Relaxed structures from a DFT study of S at the Σ9 (221)[1-10] symmetric tilt grain boundary in fcc Rh

They can include metastable forms and reference structures, such as a clean host or a free molecule. Learned potentials proposed many of the starting structures, and made any amorphous part.

A periodic cell (Rh152S), relaxed in r2SCAN with the first 24 atoms held:
153
Lattice="5.3749 8.0623 0 -5.3749 8.0623 0 0 0 24.6096" pbc="T T T"
Rh 0.672 2.05 0.546
Rh -2.016 10.112 0.546
Rh 0.672 10.112 0.546
Rh 3.359 10.112 0.546
Rh -0.672 4.211 1.101
Rh 2.016 4.21 1.101
Rh -0.672 12.273 1.101
Rh 2.016 12.273 1.101
Rh -2.016 6.545 1.684
Rh 0.672 6.545 1.684
Rh 3.359 6.545 1.684
Rh 0.672 14.607 1.684
Rh -0.672 2.514 22.925
Rh -3.359 10.576 22.925
Rh -0.672 10.576 22.925
Rh 2.016 10.576 22.925
Rh -4.703 8.241 23.508
Rh -2.016 8.241 23.508
Rh 0.672 8.241 23.508
Rh 3.359 8.241 23.508
Rh -3.359 6.081 24.064
Rh -0.672 6.081 24.064
Rh 2.016 6.081 24.064
Rh -0.672 14.143 24.064
Rh -3.361 8.723 2.344
Rh -0.672 8.724 2.344
Rh 2.015 8.729 2.351
Rh 4.702 8.728 2.351
Rh 0.672 2.915 3.002
Rh -2.016 10.974 3.007
Rh 0.671 10.976 3.002
Rh 3.359 10.978 3.003
Rh -3.36 5.16 3.6
Rh -0.672 5.16 3.6
Rh 2.015 5.157 3.598
Rh -0.672 13.22 3.597
Rh -4.702 7.384 4.225
Rh -2.017 7.384 4.226
Rh 0.669 7.384 4.225
Rh 3.358 7.381 4.224
Rh -0.672 1.56 4.883
Rh -3.36 9.613 4.875
Rh -0.674 9.613 4.875
Rh 2.015 9.623 4.882
Rh -2.015 3.822 5.499
Rh 0.668 3.811 5.498
Rh -2.015 11.865 5.504
Rh 0.676 11.874 5.498
Rh -3.361 6.041 6.131
Rh -0.671 6.042 6.132
Rh 2.021 6.033 6.111
Rh -0.677 14.097 6.113
Rh -4.703 8.268 6.75
Rh 0.67 8.27 6.75
Rh 3.358 8.265 6.739
Rh -2.016 8.251 6.761
Rh -0.672 2.446 7.38
Rh -3.365 10.492 7.36
Rh -0.665 10.493 7.36
Rh 2.017 10.509 7.38
Rh -2.016 4.711 8.024
Rh 0.667 4.693 8.014
Rh -2.016 12.729 8.028
Rh 0.676 12.754 8.014
Rh 1.951 6.886 8.635
Rh -0.609 14.948 8.638
Rh -3.356 6.921 8.69
Rh -0.676 6.921 8.69
Rh 0.669 1.079 9.307
Rh -2.015 9.143 9.27
Rh 0.676 9.14 9.308
Rh 3.359 9.234 9.286
Rh 1.959 3.292 9.811
Rh -0.615 11.354 9.811
Rh -0.681 3.382 9.904
Rh 2.024 11.444 9.903
S 3.355 7.091 10.334
Rh 0.668 5.527 10.646
Rh -2.015 5.567 10.628
Rh 0.676 13.589 10.648
Rh -2.015 13.082 10.954
Rh -3.343 7.916 11.217
Rh -0.688 7.915 11.217
Rh 1.892 8.073 11.631
Rh 4.825 8.071 11.623
Rh -2.016 10.111 11.737
Rh 0.73 2.162 11.754
Rh 0.612 10.226 11.755
Rh 3.359 10.237 11.775
Rh -3.356 6.039 12.876
Rh -0.677 6.038 12.876
Rh 1.995 5.983 12.932
Rh -0.654 14.047 12.932
Rh -2.016 3.906 13.484
Rh 0.657 3.88 13.483
Rh -2.016 11.905 13.492
Rh 0.686 11.944 13.482
Rh -0.67 1.527 13.983
Rh -3.353 9.593 13.994
Rh -0.685 9.593 13.994
Rh 2.008 9.591 13.984
Rh -4.695 7.42 14.702
Rh -2.016 7.416 14.697
Rh 0.663 7.42 14.702
Rh 3.358 7.406 14.701
Rh -3.356 5.173 15.362
Rh -0.675 5.173 15.362
Rh 2.015 5.153 15.375
Rh -0.671 13.215 15.375
Rh 0.668 2.899 15.947
Rh 0.674 10.962 15.948
Rh 3.359 10.968 15.944
Rh -2.016 10.954 15.956
Rh -3.359 8.747 16.58
Rh -0.672 8.747 16.58
Rh 2.018 8.747 16.573
Rh 4.701 8.746 16.573
Rh -2.016 6.515 17.242
Rh 0.674 6.512 17.239
Rh 3.359 6.507 17.241
Rh 0.67 14.573 17.239
Rh -0.673 4.245 17.846
Rh 2.015 4.238 17.85
Rh 2.013 12.308 17.846
Rh -0.675 12.301 17.85
Rh 0.671 2.025 18.479
Rh -2.016 10.084 18.487
Rh 0.671 10.087 18.478
Rh 3.359 10.088 18.475
Rh -3.359 7.868 19.113
Rh -0.671 7.868 19.113
Rh 2.017 7.87 19.111
Rh 4.703 7.87 19.111
Rh -2.017 5.604 19.723
Rh 0.67 5.603 19.721
Rh 3.358 5.602 19.723
Rh 0.67 13.665 19.722
Rh -0.673 3.365 20.379
Rh 2.013 3.363 20.384
Rh -0.673 11.424 20.385
Rh 2.014 11.427 20.379
Rh 0.67 1.139 21.012
Rh -2.016 9.2 21.014
Rh 0.672 9.202 21.012
Rh 3.359 9.202 21.01
Rh -3.361 6.953 21.605
Rh -0.672 6.953 21.606
Rh 2.015 6.953 21.604
Rh -0.673 15.015 21.604
Rh -2.017 4.701 22.255
Rh 0.67 4.702 22.256
Rh -2.017 12.764 22.256
Rh 0.671 12.764 22.256

A periodic cell (Rh151S), relaxed in r2SCAN with the first 24 atoms held:
152
Lattice="5.3749 8.0623 0 -5.3749 8.0623 0 0 0 24.6096" pbc="T T T"
Rh 0.672 2.05 0.546
Rh -2.016 10.112 0.546
Rh 0.672 10.112 0.546
Rh 3.359 10.112 0.546
Rh -0.672 4.211 1.101
Rh 2.016 4.21 1.101
Rh -0.672 12.273 1.101
Rh 2.016 12.273 1.101
Rh -2.016 6.545 1.684
Rh 0.672 6.545 1.684
Rh 3.359 6.545 1.684
Rh 0.672 14.607 1.684
Rh -0.672 2.514 22.925
Rh -3.359 10.576 22.925
Rh -0.672 10.576 22.925
Rh 2.016 10.576 22.925
Rh -4.703 8.241 23.508
Rh -2.016 8.241 23.508
Rh 0.672 8.241 23.508
Rh 3.359 8.241 23.508
Rh -3.359 6.081 24.064
Rh -0.672 6.081 24.064
Rh 2.016 6.081 24.064
Rh -0.672 14.143 24.064
Rh -3.361 8.732 2.367
Rh -0.671 8.733 2.363
Rh 2.016 8.734 2.365
Rh 4.704 8.732 2.366
Rh 0.672 2.921 3.014
Rh -2.017 10.987 3.013
Rh 0.674 10.988 3.011
Rh 3.361 10.986 3.013
Rh -3.354 5.176 3.606
Rh -0.664 5.165 3.616
Rh 2.02 5.171 3.609
Rh -0.671 13.237 3.611
Rh -2.011 7.392 4.229
Rh 0.674 7.397 4.245
Rh 3.36 7.396 4.247
Rh -4.702 7.399 4.251
Rh -0.669 1.575 4.908
Rh -3.357 9.638 4.906
Rh -0.666 9.642 4.886
Rh 2.018 9.639 4.905
Rh -2.015 3.838 5.523
Rh 0.673 3.836 5.516
Rh -2.01 11.9 5.519
Rh 0.687 11.912 5.505
Rh -0.672 6.051 6.144
Rh -3.358 6.064 6.152
Rh 2.013 6.058 6.155
Rh -0.671 14.12 6.157
Rh -4.714 8.284 6.805
Rh -2.029 8.276 6.774
Rh 0.69 8.275 6.774
Rh 3.357 8.281 6.792
Rh -0.672 2.479 7.409
Rh -3.378 10.547 7.43
Rh 2.028 10.549 7.397
Rh -0.658 10.575 7.399
Rh 0.674 12.784 8.049
Rh -2.014 4.729 8.063
Rh 0.672 4.713 8.053
Rh -2.031 12.788 8.071
Rh -3.387 6.947 8.73
Rh -0.677 6.933 8.716
Rh 2.019 6.939 8.706
Rh -0.676 15.006 8.712
S -1.645 9.079 8.897
Rh 0.67 1.124 9.317
Rh 0.682 9.199 9.312
Rh 3.359 9.191 9.304
Rh -0.679 3.389 9.937
Rh 2.014 11.452 9.935
Rh 1.995 3.4 9.956
Rh -0.671 11.491 9.966
Rh -2.026 5.579 10.638
Rh 0.661 5.576 10.626
Rh 3.352 5.576 10.631
Rh 0.668 13.641 10.629
Rh -3.362 7.9 11.248
Rh 2.012 7.904 11.227
Rh 4.69 7.906 11.236
Rh -0.678 7.89 11.289
Rh -2.031 10.056 11.67
Rh 0.668 2.002 11.752
Rh 0.651 10.076 11.759
Rh 3.347 10.07 11.757
Rh -3.374 5.997 12.863
Rh -0.678 5.99 12.868
Rh 2.012 5.997 12.855
Rh -0.685 14.059 12.856
Rh 0.67 3.84 13.421
Rh -2.024 3.852 13.417
Rh -2.022 11.873 13.407
Rh 0.659 11.905 13.427
Rh -0.682 1.498 13.976
Rh -0.693 9.547 13.962
Rh -3.361 9.551 13.963
Rh 2.005 9.561 13.979
Rh -4.714 7.38 14.676
Rh -2.023 7.377 14.674
Rh 0.669 7.38 14.675
Rh 3.352 7.382 14.672
Rh -3.368 5.13 15.328
Rh -0.674 5.129 15.329
Rh 2.016 5.129 15.319
Rh -0.684 13.191 15.322
Rh 0.667 2.879 15.914
Rh -2.021 10.936 15.906
Rh 0.665 10.941 15.916
Rh 3.354 10.944 15.915
Rh -3.365 8.723 16.548
Rh -0.675 8.722 16.55
Rh 2.011 8.724 16.55
Rh 4.699 8.724 16.55
Rh -2.02 6.485 17.212
Rh 0.669 6.485 17.213
Rh 3.355 6.485 17.211
Rh 0.667 14.548 17.213
Rh -0.677 4.223 17.825
Rh 2.011 4.222 17.822
Rh -0.679 12.284 17.823
Rh 2.009 12.285 17.826
Rh 0.668 2.007 18.457
Rh -2.02 10.068 18.456
Rh 0.667 10.069 18.458
Rh 3.355 10.07 18.458
Rh -3.362 7.852 19.092
Rh -0.674 7.852 19.092
Rh 2.014 7.853 19.093
Rh 4.7 7.853 19.092
Rh -2.02 5.59 19.704
Rh 0.669 5.591 19.705
Rh 3.355 5.591 19.704
Rh 0.667 13.653 19.705
Rh -0.675 3.353 20.366
Rh 2.012 3.352 20.364
Rh -0.677 11.415 20.365
Rh 2.011 11.415 20.367
Rh 0.669 1.13 20.999
Rh -2.018 9.192 20.999
Rh 0.669 9.192 21
Rh 3.357 9.193 21
Rh -3.362 6.946 21.596
Rh -0.674 6.945 21.595
Rh 2.014 6.945 21.596
Rh -0.674 15.008 21.596
Rh -2.017 4.698 22.246
Rh 0.67 4.696 22.245
Rh -2.018 12.759 22.245
Rh 0.67 12.759 22.245

A slab (Rh152S, net moment 5.9 μB), relaxed in r2SCAN with the first 24 atoms held:
153
Lattice="5.3749 8.0623 0 -5.3749 8.0623 0 0 0 36.47" pbc="T T F"
Rh -0.674 2.498 16.539
Rh -3.361 10.56 16.539
Rh -0.673 10.56 16.539
Rh 2.014 10.56 16.539
Rh -4.705 8.234 17.149
Rh -2.017 8.234 17.149
Rh 0.67 8.234 17.149
Rh 3.358 8.234 17.149
Rh -3.361 6.07 17.683
Rh -0.674 6.07 17.683
Rh 2.014 6.069 17.683
Rh -0.673 14.132 17.683
Rh 0.67 2.067 18.78
Rh -2.017 10.13 18.78
Rh 0.67 10.13 18.78
Rh 3.358 10.13 18.78
Rh -0.674 4.225 19.342
Rh 2.014 4.225 19.342
Rh -0.673 12.287 19.342
Rh 2.014 12.287 19.342
Rh -2.017 6.571 19.915
Rh 0.67 6.571 19.915
Rh 3.358 6.571 19.915
Rh 0.67 14.633 19.915
Rh -3.365 5.971 6.501
Rh -0.677 5.971 6.501
Rh 2.01 5.971 6.501
Rh -0.677 14.034 6.501
Rh -2.021 3.79 7.076
Rh 0.666 3.79 7.076
Rh -2.021 11.852 7.076
Rh 0.666 11.852 7.076
Rh -0.677 1.585 7.682
Rh -3.365 9.647 7.682
Rh -0.677 9.647 7.682
Rh 2.01 9.647 7.682
Rh -4.706 7.412 8.237
Rh -2.019 7.412 8.237
Rh 0.669 7.412 8.237
Rh 3.356 7.412 8.237
Rh -3.361 5.15 8.934
Rh -0.673 5.15 8.934
Rh 2.014 5.15 8.933
Rh -0.673 13.212 8.934
Rh 0.671 2.882 9.569
Rh -2.016 10.944 9.569
Rh 0.671 10.944 9.569
Rh 3.359 10.944 9.569
Rh -3.36 8.699 10.166
Rh -0.673 8.7 10.166
Rh 2.014 8.7 10.166
Rh 4.702 8.7 10.166
Rh -2.017 6.474 10.822
Rh 0.67 6.474 10.822
Rh 3.357 6.474 10.822
Rh 0.67 14.536 10.822
Rh -0.675 4.232 11.431
Rh 2.012 4.232 11.431
Rh -0.675 12.294 11.431
Rh 2.012 12.294 11.431
Rh 0.669 2.007 12.081
Rh -2.018 10.069 12.081
Rh 0.669 10.07 12.081
Rh 3.357 10.069 12.081
Rh -3.361 7.854 12.704
Rh -0.674 7.854 12.704
Rh 2.014 7.854 12.703
Rh 4.701 7.854 12.704
Rh -2.018 5.596 13.331
Rh 0.67 5.595 13.331
Rh 3.357 5.595 13.331
Rh 0.67 13.658 13.331
Rh -0.675 3.348 13.989
Rh 2.012 3.348 13.989
Rh -0.675 11.41 13.989
Rh 2.012 11.41 13.989
Rh 0.669 1.123 14.62
Rh -2.019 9.185 14.62
Rh 0.669 9.184 14.62
Rh 3.356 9.184 14.62
Rh -3.362 6.948 15.224
Rh -0.675 6.948 15.224
Rh 2.012 6.948 15.224
Rh -0.675 15.011 15.224
Rh -2.019 4.691 15.861
Rh 0.668 4.691 15.861
Rh -2.019 12.753 15.861
Rh 0.669 12.753 15.861
Rh -3.362 8.754 20.6
Rh -0.672 8.754 20.606
Rh 2.013 8.754 20.611
Rh 4.698 8.754 20.607
Rh 0.669 2.943 21.255
Rh -2.02 11.005 21.256
Rh 0.669 11.007 21.253
Rh 3.356 11.007 21.252
Rh -3.362 5.189 21.846
Rh -0.674 5.189 21.848
Rh 2.013 5.188 21.85
Rh -0.675 13.251 21.848
Rh -4.708 7.411 22.474
Rh -2.017 7.411 22.475
Rh 0.67 7.41 22.483
Rh 3.355 7.409 22.483
Rh -0.68 1.59 23.144
Rh -3.362 9.641 23.122
Rh -0.668 9.652 23.144
Rh 2.013 9.655 23.145
Rh -2.018 3.858 23.765
Rh 0.669 3.851 23.762
Rh -2.016 11.913 23.763
Rh 0.672 11.921 23.765
Rh -3.362 6.077 24.384
Rh -0.675 6.073 24.394
Rh 2.013 6.07 24.391
Rh -0.674 14.136 24.394
Rh -4.706 8.296 25.031
Rh -2.019 8.296 25.029
Rh 0.671 8.29 25.051
Rh 3.354 8.288 25.05
Rh -0.678 2.474 25.646
Rh -3.361 10.523 25.62
Rh -0.668 10.536 25.648
Rh 2.014 10.539 25.649
Rh -2.02 4.715 26.299
Rh 0.663 4.704 26.29
Rh -2.011 12.765 26.291
Rh 0.674 12.779 26.3
Rh -0.661 6.937 26.924
Rh 2.014 6.926 26.926
Rh -3.359 6.957 26.906
Rh -0.685 15 26.925
Rh 0.661 1.145 27.533
Rh -2.006 9.207 27.532
Rh 0.677 9.204 27.54
Rh 3.353 9.205 27.539
Rh 2.012 3.383 28.115
Rh -0.72 3.414 28.209
Rh -0.629 11.478 28.21
Rh 2.013 11.49 28.235
Rh -2.025 5.667 28.796
Rh 0.674 13.731 28.797
Rh 0.66 5.62 28.886
Rh 3.363 5.62 28.889
Rh -3.363 7.894 29.404
Rh -0.678 7.867 29.401
Rh 2.011 7.879 29.417
Rh 4.701 7.869 29.401
Rh 0.655 2.042 29.995
Rh 0.67 10.047 29.97
Rh 3.351 10.046 29.969
Rh -2.006 10.103 29.994
S 2.018 4.089 30.284

A slab (Rh152S, net moment 3.6 μB), relaxed in r2SCAN with the first 24 atoms held:
153
Lattice="5.3749 8.0623 0 -5.3749 8.0623 0 0 0 36.47" pbc="T T F"
Rh -0.674 2.498 16.539
Rh -3.361 10.56 16.539
Rh -0.673 10.56 16.539
Rh 2.014 10.56 16.539
Rh -4.705 8.234 17.149
Rh -2.017 8.234 17.149
Rh 0.67 8.234 17.149
Rh 3.358 8.234 17.149
Rh -3.361 6.07 17.683
Rh -0.674 6.07 17.683
Rh 2.014 6.069 17.683
Rh -0.673 14.132 17.683
Rh 0.67 2.067 18.78
Rh -2.017 10.13 18.78
Rh 0.67 10.13 18.78
Rh 3.358 10.13 18.78
Rh -0.674 4.225 19.342
Rh 2.014 4.225 19.342
Rh -0.673 12.287 19.342
Rh 2.014 12.287 19.342
Rh -2.017 6.571 19.915
Rh 0.67 6.571 19.915
Rh 3.358 6.571 19.915
Rh 0.67 14.633 19.915
S 0.666 4.9 5.043
Rh 2.056 5.984 6.448
Rh -3.374 5.975 6.513
Rh -0.722 5.987 6.45
Rh -0.667 14.038 6.513
Rh 0.666 3.747 6.986
Rh -2.066 3.77 7.083
Rh -1.976 11.832 7.083
Rh 0.666 11.845 7.084
Rh -0.68 1.592 7.684
Rh -0.674 9.633 7.689
Rh 2.008 9.633 7.689
Rh -3.362 9.653 7.684
Rh -4.706 7.417 8.245
Rh -2.02 7.415 8.244
Rh 3.356 7.415 8.242
Rh 0.668 7.4 8.25
Rh -0.674 5.145 8.928
Rh 2.013 5.145 8.929
Rh -3.359 5.153 8.937
Rh -0.675 13.215 8.937
Rh 0.671 2.895 9.549
Rh -2.015 10.945 9.569
Rh 0.671 10.942 9.576
Rh 3.357 10.945 9.569
Rh -3.37 8.718 10.18
Rh -0.675 8.697 10.166
Rh 2.016 8.696 10.166
Rh 4.711 8.718 10.179
Rh -2.021 6.475 10.818
Rh 0.669 6.466 10.813
Rh 3.36 6.474 10.816
Rh 0.669 14.542 10.823
Rh -0.676 4.225 11.43
Rh 2.014 4.225 11.429
Rh -0.674 12.295 11.433
Rh 2.012 12.295 11.432
Rh 0.669 2 12.098
Rh -2.016 10.07 12.085
Rh 0.669 10.068 12.083
Rh 3.354 10.069 12.085
Rh -3.357 7.849 12.706
Rh 2.012 7.849 12.7
Rh 4.696 7.85 12.705
Rh -0.672 7.85 12.7
Rh -2.017 5.594 13.33
Rh 0.67 5.592 13.326
Rh 3.356 5.594 13.33
Rh 0.669 13.658 13.332
Rh -0.676 3.349 13.986
Rh 2.012 3.349 13.986
Rh -0.676 11.41 13.991
Rh 2.013 11.41 13.991
Rh 0.669 1.123 14.622
Rh -2.017 9.184 14.623
Rh 0.669 9.183 14.619
Rh 3.355 9.183 14.622
Rh -3.362 6.946 15.224
Rh -0.674 6.946 15.222
Rh 2.012 6.946 15.223
Rh -0.675 15.008 15.224
Rh -2.019 4.691 15.864
Rh 0.668 4.691 15.86
Rh -2.018 12.753 15.864
Rh 0.669 12.752 15.863
Rh -3.362 8.754 20.608
Rh -0.675 8.754 20.608
Rh 2.012 8.754 20.608
Rh 4.7 8.754 20.608
Rh 0.669 2.944 21.251
Rh -2.019 11.006 21.251
Rh 0.669 11.007 21.251
Rh 3.356 11.006 21.251
Rh -3.362 5.188 21.848
Rh -0.675 5.188 21.848
Rh 2.013 5.188 21.848
Rh -0.675 13.25 21.848
Rh -4.706 7.41 22.479
Rh -2.019 7.41 22.479
Rh 0.669 7.41 22.48
Rh 3.356 7.41 22.479
Rh -0.674 1.592 23.141
Rh -3.361 9.655 23.141
Rh -0.674 9.655 23.141
Rh 2.013 9.654 23.141
Rh -2.017 3.854 23.765
Rh 0.67 3.854 23.765
Rh -2.017 11.916 23.765
Rh 0.67 11.916 23.765
Rh -3.362 6.069 24.387
Rh -0.675 6.069 24.387
Rh 2.013 6.069 24.387
Rh -0.675 14.132 24.387
Rh -4.706 8.292 25.04
Rh -2.019 8.292 25.04
Rh 0.669 8.292 25.04
Rh 3.356 8.292 25.04
Rh -0.673 2.474 25.646
Rh -3.361 10.536 25.646
Rh -0.674 10.536 25.647
Rh 2.014 10.536 25.647
Rh -2.016 4.699 26.303
Rh 0.671 4.699 26.303
Rh -2.017 12.762 26.303
Rh 0.671 12.762 26.303
Rh -3.36 6.943 26.902
Rh -0.672 6.943 26.902
Rh 2.015 6.943 26.902
Rh -0.672 15.005 26.902
Rh 0.671 1.149 27.536
Rh -2.017 9.212 27.536
Rh 0.671 9.212 27.536
Rh 3.358 9.212 27.536
Rh -0.675 3.411 28.232
Rh 2.013 3.411 28.232
Rh -0.675 11.474 28.232
Rh 2.012 11.474 28.232
Rh -2.021 5.646 28.788
Rh 0.667 5.646 28.788
Rh 3.354 5.646 28.788
Rh 0.667 13.708 28.788
Rh -3.364 7.852 29.394
Rh -0.677 7.852 29.394
Rh 2.01 7.852 29.394
Rh 4.698 7.852 29.394
Rh 0.667 1.972 29.969
Rh -2.021 10.034 29.969
Rh 0.667 10.034 29.969
Rh 3.354 10.034 29.969

A slab (Rh152S, net moment 7.4 μB), relaxed in r2SCAN with the first 24 atoms held:
153
Lattice="5.3749 8.0623 0 -5.3749 8.0623 0 0 0 36.47" pbc="T T F"
Rh -0.674 2.498 16.539
Rh -3.361 10.56 16.539
Rh -0.673 10.56 16.539
Rh 2.014 10.56 16.539
Rh -4.705 8.234 17.149
Rh -2.017 8.234 17.149
Rh 0.67 8.234 17.149
Rh 3.358 8.234 17.149
Rh -3.361 6.07 17.683
Rh -0.674 6.07 17.683
Rh 2.014 6.069 17.683
Rh -0.673 14.132 17.683
Rh 0.67 2.067 18.78
Rh -2.017 10.13 18.78
Rh 0.67 10.13 18.78
Rh 3.358 10.13 18.78
Rh -0.674 4.225 19.342
Rh 2.014 4.225 19.342
Rh -0.673 12.287 19.342
Rh 2.014 12.287 19.342
Rh -2.017 6.571 19.915
Rh 0.67 6.571 19.915
Rh 3.358 6.571 19.915
Rh 0.67 14.633 19.915
S 0.665 1.88 5.864
Rh -3.37 5.986 6.504
Rh -0.681 5.992 6.494
Rh 2.015 5.992 6.494
Rh -0.67 14.048 6.503
Rh 0.667 3.822 6.967
Rh -2.05 3.815 7.075
Rh -1.992 11.878 7.076
Rh 0.667 11.859 7.077
Rh -0.723 1.535 7.597
Rh -3.318 9.595 7.593
Rh -0.668 9.645 7.681
Rh 2.002 9.643 7.682
Rh -2.009 7.402 8.246
Rh 0.668 7.408 8.246
Rh 3.347 7.403 8.246
Rh -4.706 7.381 8.273
Rh -3.351 5.143 8.944
Rh -0.666 5.14 8.931
Rh 2.007 5.14 8.931
Rh -0.682 13.205 8.944
Rh 0.67 2.885 9.574
Rh -2.027 10.942 9.558
Rh 0.671 10.944 9.569
Rh 3.368 10.943 9.558
Rh -3.368 8.707 10.157
Rh -0.678 8.704 10.171
Rh 2.019 8.704 10.171
Rh 4.709 8.707 10.158
Rh -2.021 6.481 10.829
Rh 0.67 6.474 10.821
Rh 3.361 6.48 10.83
Rh 0.67 14.537 10.826
Rh -0.679 4.232 11.427
Rh 2.016 4.232 11.426
Rh -0.672 12.295 11.44
Rh 2.009 12.296 11.441
Rh 0.669 2.001 12.079
Rh -2.018 10.07 12.077
Rh 0.669 10.07 12.083
Rh 3.356 10.069 12.077
Rh -3.358 7.85 12.71
Rh 4.699 7.85 12.709
Rh -0.672 7.854 12.704
Rh 2.013 7.854 12.705
Rh -2.014 5.592 13.331
Rh 0.67 5.594 13.329
Rh 3.353 5.592 13.332
Rh 0.67 13.651 13.329
Rh -0.674 3.346 13.987
Rh 2.011 3.346 13.987
Rh -0.677 11.409 13.991
Rh 2.014 11.409 13.991
Rh 0.669 1.121 14.617
Rh -2.019 9.186 14.62
Rh 0.669 9.185 14.621
Rh 3.357 9.185 14.62
Rh -3.363 6.946 15.221
Rh -0.675 6.948 15.224
Rh 2.012 6.948 15.225
Rh -0.674 15.008 15.22
Rh -2.018 4.69 15.862
Rh 0.669 4.691 15.861
Rh -2.02 12.753 15.862
Rh 0.669 12.753 15.863
Rh -3.362 8.754 20.608
Rh -0.675 8.754 20.608
Rh 2.012 8.754 20.608
Rh 4.7 8.754 20.608
Rh 0.668 2.944 21.251
Rh -2.019 11.007 21.251
Rh 0.669 11.006 21.251
Rh 3.356 11.006 21.251
Rh -3.362 5.188 21.848
Rh -0.675 5.188 21.848
Rh 2.013 5.188 21.848
Rh -0.674 13.251 21.848
Rh -4.706 7.41 22.48
Rh -2.019 7.41 22.479
Rh 0.669 7.41 22.48
Rh 3.356 7.41 22.479
Rh -0.674 1.592 23.141
Rh -3.361 9.655 23.141
Rh -0.674 9.655 23.141
Rh 2.014 9.655 23.141
Rh -2.017 3.854 23.765
Rh 0.67 3.854 23.765
Rh -2.017 11.917 23.765
Rh 0.67 11.917 23.765
Rh -3.362 6.069 24.387
Rh -0.675 6.069 24.387
Rh 2.013 6.069 24.387
Rh -0.675 14.132 24.387
Rh -4.706 8.292 25.04
Rh -2.019 8.292 25.04
Rh 0.669 8.292 25.04
Rh 3.356 8.292 25.04
Rh -0.674 2.474 25.646
Rh -3.361 10.536 25.647
Rh -0.674 10.536 25.647
Rh 2.014 10.536 25.647
Rh -2.016 4.699 26.303
Rh 0.671 4.699 26.303
Rh -2.017 12.762 26.303
Rh 0.671 12.762 26.303
Rh -3.36 6.943 26.902
Rh -0.672 6.943 26.902
Rh 2.015 6.943 26.902
Rh -0.673 15.005 26.902
Rh 0.671 1.149 27.536
Rh -2.017 9.212 27.536
Rh 0.671 9.212 27.536
Rh 3.358 9.212 27.536
Rh -0.675 3.411 28.232
Rh 2.012 3.411 28.232
Rh -0.675 11.474 28.232
Rh 2.012 11.474 28.232
Rh -2.021 5.646 28.788
Rh 0.667 5.646 28.788
Rh 3.354 5.646 28.788
Rh 0.667 13.708 28.788
Rh -3.364 7.852 29.394
Rh -0.677 7.852 29.394
Rh 2.01 7.852 29.394
Rh 4.698 7.852 29.394
Rh 0.667 1.971 29.968
Rh -2.021 10.034 29.968
Rh 0.667 10.034 29.969
Rh 3.354 10.034 29.968
